Relaxed surfaces of Hf5Sn4 (P63/mcm)

Miller indices refer to the conventional cell with roughly a = 8.7 Å, c = 5.9 Å. A slab's termination, or an adsorbate's site, needn't be the most stable one. Unless it was free, the lattice is the bulk crystal's, which may come from another functional.

A (10-10) slab (20 Hf and 16 Sn atoms), relaxed in r2SCAN:
36
Lattice="5.8829 0 0 0 8.7318 0 0 0 28.42" pbc="T T F"
Sn 1.471 2.557 7.443
Sn 4.412 6.174 7.443
Hf 0 0 8.175
Hf 2.941 0 8.175
Hf 4.412 2.893 8.16
Hf 1.471 5.838 8.16
Sn 0 4.366 10.185
Sn 2.941 4.366 10.185
Sn 4.412 1.035 10.555
Hf 1.471 1.895 10.584
Hf 4.412 6.836 10.584
Sn 1.471 7.697 10.555
Hf 4.412 3.271 12.493
Hf 1.471 5.461 12.493
Hf 0 0 12.985
Hf 2.941 0 12.985
Sn 1.471 2.643 13.433
Sn 4.412 6.089 13.433
Sn 4.412 1.723 14.987
Sn 1.471 7.009 14.987
Hf 0 4.366 15.435
Hf 2.941 4.366 15.435
Hf 1.471 1.095 15.927
Hf 4.412 7.637 15.927
Hf 4.412 2.471 17.836
Hf 1.471 6.261 17.836
Sn 1.471 3.331 17.865
Sn 4.412 5.401 17.865
Sn 0 0 18.235
Sn 2.941 0 18.235
Hf 0 4.366 20.245
Hf 2.941 4.366 20.245
Hf 1.471 1.472 20.26
Hf 4.412 7.259 20.26
Sn 4.412 1.808 20.977
Sn 1.471 6.923 20.977

A (11-22) slab (50 Hf and 40 Sn atoms), relaxed in r2SCAN:
90
Lattice="10.5286 0 0 0 15.1238 0 0 0 26.0979" pbc="T T F"
Sn 8.604 7.562 7.361
Sn 3.613 0 7.471
Sn 6.782 0 7.567
Sn 6.187 4.747 7.788
Sn 6.187 10.377 7.788
Hf 1.623 1.983 8.011
Hf 1.623 13.141 8.011
Sn 0.177 4.569 8.242
Sn 0.177 10.555 8.242
Hf 8.262 2.515 8.284
Hf 3.185 4.927 8.29
Hf 0.81 7.562 8.286
Hf 3.185 10.197 8.29
Hf 8.262 12.609 8.284
Hf 5.962 7.562 8.446
Sn 10.105 0 8.583
Hf 5.008 2.277 8.846
Hf 5.008 12.847 8.846
Sn 3.346 7.562 9.732
Hf 8.331 5.508 9.854
Hf 8.331 9.616 9.854
Hf 2.129 0 10.541
Hf 7.816 0 10.473
Sn 2.713 2.924 10.505
Sn 2.713 12.2 10.505
Sn 4.957 0 10.555
Hf 10.185 2.5 10.553
Hf 10.185 12.624 10.553
Hf 4.879 5.06 10.681
Sn 10.08 7.562 10.703
Hf 4.879 10.064 10.681
Sn 7.15 2.994 10.939
Sn 7.15 12.13 10.939
Hf 1.54 5.485 11.059
Hf 1.54 9.639 11.059
Sn 6.682 7.562 11.302
Sn 10.282 0 12.358
Hf 4.714 2.107 12.552
Hf 4.714 13.017 12.552
Sn 9.616 4.65 12.674
Hf 4.162 7.562 12.73
Sn 9.616 10.474 12.674
Sn 6.574 0 13.049
Hf 1.31 2.538 13.049
Hf 6.574 5.067 13.049
Sn 1.31 7.562 13.049
Hf 6.574 10.057 13.049
Hf 1.31 12.586 13.049
Sn 3.532 4.65 13.424
Hf 8.986 7.562 13.368
Sn 3.532 10.474 13.424
Hf 8.434 2.107 13.546
Hf 8.434 13.017 13.546
Sn 2.866 0 13.739
Sn 6.466 7.562 14.796
Hf 1.079 5.485 15.039
Hf 1.079 9.639 15.039
Sn 5.999 2.994 15.159
Sn 5.999 12.13 15.159
Hf 8.269 5.06 15.417
Sn 3.068 7.562 15.394
Hf 8.269 10.064 15.417
Sn 8.191 0 15.543
Hf 2.963 2.5 15.544
Hf 2.963 12.624 15.544
Hf 0.49 0 15.557
Hf 5.332 0 15.625
Sn 10.435 2.924 15.593
Sn 10.435 12.2 15.593
Hf 4.817 5.508 16.244
Hf 4.817 9.616 16.244
Sn 9.802 7.562 16.366
Hf 8.141 2.277 17.252
Hf 8.141 12.847 17.252
Sn 3.043 0 17.515
Hf 7.186 7.562 17.652
Hf 4.886 2.515 17.814
Hf 9.964 4.927 17.808
Hf 1.81 7.562 17.811
Hf 9.964 10.197 17.808
Hf 4.886 12.609 17.814
Sn 2.443 4.569 17.856
Sn 2.443 10.555 17.856
Hf 0.997 1.983 18.087
Hf 0.997 13.141 18.087
Sn 6.961 4.747 18.31
Sn 6.961 10.377 18.31
Sn 6.366 0 18.531
Sn 9.535 0 18.627
Sn 4.545 7.562 18.737

A (11-20) slab (30 Hf and 24 Sn atoms), relaxed in r2SCAN:
54
Lattice="5.8829 0 0 0 15.1238 0 0 0 27.5472" pbc="T T F"
Sn 4.412 4.366 7.787
Sn 4.412 10.758 7.787
Hf 1.471 0 7.864
Sn 4.412 0 8.203
Hf 1.471 5.006 8.345
Hf 1.471 10.118 8.345
Sn 0.02 7.562 8.797
Sn 2.921 7.562 8.797
Hf 0.04 2.45 9.531
Hf 2.901 2.45 9.531
Hf 0.04 12.674 9.531
Hf 2.901 12.674 9.531
Hf 4.412 5.709 10.617
Hf 4.412 9.415 10.617
Sn 1.471 0 10.665
Sn 1.471 4.679 11.156
Sn 1.471 10.445 11.156
Hf 4.412 0 11.281
Hf 1.471 7.562 11.629
Sn 4.412 3.049 12.041
Sn 4.412 12.075 12.041
Hf 1.471 2.223 12.679
Hf 1.471 12.901 12.679
Sn 4.412 7.562 12.88
Sn 0 0 13.774
Sn 2.941 0 13.774
Hf 0 5.06 13.774
Hf 2.941 5.06 13.774
Hf 0 10.064 13.774
Hf 2.941 10.064 13.774
Sn 1.471 7.562 14.667
Hf 4.412 2.223 14.869
Hf 4.412 12.901 14.869
Sn 1.471 3.049 15.506
Sn 1.471 12.075 15.506
Hf 4.412 7.562 15.918
Hf 1.471 0 16.266
Sn 4.412 4.679 16.391
Sn 4.412 10.445 16.391
Sn 4.412 0 16.883
Hf 1.471 5.709 16.93
Hf 1.471 9.415 16.93
Hf 2.982 2.45 18.016
Hf 5.843 2.45 18.016
Hf 2.982 12.674 18.016
Hf 5.843 12.674 18.016
Sn 2.962 7.562 18.751
Sn 5.863 7.562 18.751
Hf 4.412 5.006 19.202
Hf 4.412 10.118 19.202
Sn 1.471 0 19.344
Hf 4.412 0 19.683
Sn 1.471 4.366 19.761
Sn 1.471 10.758 19.761

A (10-11) slab (60 Hf and 48 Sn atoms), relaxed in r2SCAN:
108
Lattice="10.5286 0 0 3.287 15.8913 0 0 0 28.9297" pbc="T T F"
Sn 1.497 1.117 7.048
Hf 9.438 0.557 7.97
Sn 6.25 5.898 8.072
Hf 5.927 8.757 8.063
Sn 13.116 13.652 8.11
Hf 3.222 6.206 8.496
Hf 10.115 14.135 8.496
Sn 10.648 5.93 8.624
Sn 7.034 13.868 8.607
Hf 1.458 3.378 8.95
Sn 6.84 1.294 9.047
Hf 8.193 11.238 8.996
Hf 8.438 3.873 9.074
Sn 3.241 9.22 9.081
Sn 10.259 9.337 9.075
Hf 4.871 11.725 9.066
Sn 3.505 1.431 9.228
Hf 4.678 15.3 9.741
Hf 5.03 3.86 9.785
Hf 11.887 11.648 9.822
Hf 8.324 7.361 9.863
Sn 10.193 1.684 10.52
Hf 4.879 7.063 10.671
Sn 6.589 9.602 10.68
Hf 11.791 14.982 10.656
Hf 11.942 7.62 10.864
Hf 8.35 15.531 10.927
Sn 2.651 4.988 11.143
Sn 9.56 12.889 11.119
Hf 10.15 4.607 11.408
Hf 6.535 12.547 11.43
Sn 7.171 5.179 11.497
Sn 3.551 13.115 11.465
Hf 7.789 2.231 11.97
Hf 4.149 10.192 12.004
Hf 2.122 2.238 12.104
Sn 4.932 2.23 12.108
Sn 11.833 10.141 12.157
Hf 9.04 10.19 12.166
Sn 9.602 7.34 12.707
Sn 5.963 15.278 12.692
Hf 13.452 15.719 12.94
Hf 6.542 7.754 12.983
Hf 4.739 4.87 13.322
Sn 3.478 7.517 13.29
Hf 11.652 12.801 13.321
Sn 10.4 15.449 13.305
Hf 1.248 5.43 13.734
Hf 8.165 13.377 13.748
Sn 10.27 2.769 13.838
Sn 6.648 10.723 13.88
Hf 8.447 5.162 14.252
Hf 4.821 13.109 14.276
Sn 6.576 2.993 14.443
Sn 2.951 10.944 14.487
Hf 4.706 0.828 14.654
Hf 11.609 8.775 14.678
Sn 2.88 3.215 15.05
Sn 9.786 11.168 15.091
Hf 1.362 0.56 15.182
Hf 8.28 8.507 15.195
Hf 8.404 1.136 15.609
Sn 6.049 6.42 15.64
Hf 4.789 9.068 15.608
Sn 12.943 14.379 15.624
Hf 2.986 6.183 15.946
Hf 9.891 14.11 15.99
Sn 10.454 6.597 16.223
Sn 6.851 14.55 16.238
Hf 11.016 3.747 16.764
Sn 8.223 3.796 16.773
Sn 4.595 11.707 16.822
Hf 7.406 11.699 16.825
Hf 5.378 3.745 16.926
Hf 12.267 11.706 16.96
Sn 2.356 8.758 17.433
Sn 5.976 0.822 17.464
Hf 2.993 1.39 17.5
Hf 9.906 9.33 17.522
Sn 10.496 1.048 17.811
Sn 6.876 8.949 17.787
Hf 4.464 14.298 18.003
Hf 8.114 6.317 18.066
Sn 2.939 4.335 18.25
Hf 4.648 6.874 18.258
Hf 11.552 14.846 18.274
Sn 9.863 12.253 18.409
Hf 8.169 2.29 19.107
Hf 11.732 6.576 19.066
Hf 4.497 10.077 19.145
Hf 8.136 14.528 19.189
Sn 6.023 12.506 19.701
Sn 6.287 4.717 19.849
Hf 4.657 2.213 19.864
Hf 1.334 2.699 19.933
Sn 9.797 4.6 19.854
Hf 11.618 10.064 19.856
Sn 2.687 12.643 19.883
Hf 8.07 10.559 19.98
Sn 2.493 0.069 20.322
Sn 9.408 8.007 20.305
Hf 6.305 7.731 20.434
Hf 13.228 15.694 20.433
Sn 6.94 0.285 20.819
Hf 3.601 5.181 20.866
Sn 3.277 8.039 20.858
Hf 10.618 13.38 20.959
Sn 8.031 12.82 21.882

A (10-12) slab (40 Hf and 32 Sn atoms), relaxed in r2SCAN:
72
Lattice="8.7318 0 0 0 16.2277 0 0 0 26.8791" pbc="T T F"
Hf 4.385 14.002 7.814
Sn 5.328 0.518 7.943
Hf 2.454 0.525 8.475
Sn 8.535 1.421 8.673
Hf 4.243 3.28 8.679
Sn 4.324 9.452 8.655
Sn 1.61 13.967 8.853
Hf 7.518 14.992 8.938
Sn 2.712 5.865 8.987
Hf 5.443 6.828 9.095
Sn 7.014 4.343 9.492
Sn 6.125 12.383 9.489
Hf 3.161 11.749 10.042
Hf 1.329 3.498 10.084
Hf 8.671 6.711 10.234
Hf 4.341 14.954 10.366
Sn 0.951 9.638 10.451
Hf 6.748 9.498 10.646
Hf 6.335 1.63 10.681
Sn 3.424 1.605 10.987
Hf 8.718 12.491 10.98
Hf 4.398 4.451 11.284
Hf 3.162 7.801 11.3
Hf 1.16 15.917 11.311
Sn 7.065 15.176 11.788
Sn 5.99 6.987 11.901
Sn 4.413 10.239 12.035
Sn 0.021 2.12 12.156
Sn 1.721 5.441 12.447
Sn 2.612 13.546 12.415
Hf 7.541 4.66 12.569
Hf 5.595 12.825 12.571
Hf 8.729 7.921 12.9
Hf 4.414 15.99 13.076
Hf 1.853 10.738 13.257
Sn 7.675 10.779 13.324
Hf 2.513 2.707 13.622
Sn 5.423 2.667 13.555
Hf 8.684 13.683 13.803
Hf 4.369 5.525 13.979
Hf 7.503 0.62 14.308
Hf 5.557 8.786 14.31
Sn 2.645 8.004 14.432
Sn 1.754 16.127 14.464
Sn 4.345 11.325 14.723
Sn 8.684 3.206 14.844
Sn 7.108 6.458 14.978
Sn 6.033 14.497 15.092
Hf 1.204 5.645 15.579
Hf 8.699 8.995 15.595
Hf 3.206 13.756 15.568
Hf 4.38 0.955 15.9
Sn 0.942 11.84 15.892
Hf 6.35 3.948 16.233
Hf 6.763 11.816 16.198
Sn 3.415 3.808 16.429
Hf 0.025 14.719 16.513
Hf 4.426 6.734 16.645
Hf 1.205 1.697 16.837
Hf 3.037 9.947 16.795
Sn 6.973 1.063 17.39
Sn 6.084 9.103 17.387
Hf 7.654 6.617 17.784
Sn 1.654 7.581 17.893
Hf 5.579 14.682 17.942
Sn 2.756 15.706 18.026
Sn 0.042 3.994 18.224
Hf 0.123 10.166 18.2
Sn 4.563 12.024 18.206
Hf 1.912 12.921 18.404
Sn 7.769 12.927 18.936
Hf 8.713 15.671 19.066
